Relaxed crystal structures

VP2O7 (P21/c), relaxed in r2SCAN:
{"group": "P2_1/c", "cell": {"a": 7.705, "b": 9.913, "c": 8.016, "beta": 106.85}, "sites": [["V", "4e", 0.2479, 0.5962, 0.7514], ["P", "4e", 0.4124, 0.6187, 0.1861], ["P", "4e", 0.0966, 0.6137, 0.3162], ["O", "4e", 0.2609, 0.5504, 0.2585], ["O", "4e", 0.3492, 0.5945, -0.0108], ["O", "4e", 0.5875, 0.5484, 0.2706], ["O", "4e", 0.4209, 0.7681, 0.2273], ["O", "4e", 0.1478, 0.5925, 0.5133], ["O", "4e", 0.9288, 0.5376, 0.2239], ["O", "4e", 0.0822, 0.7623, 0.271]]}
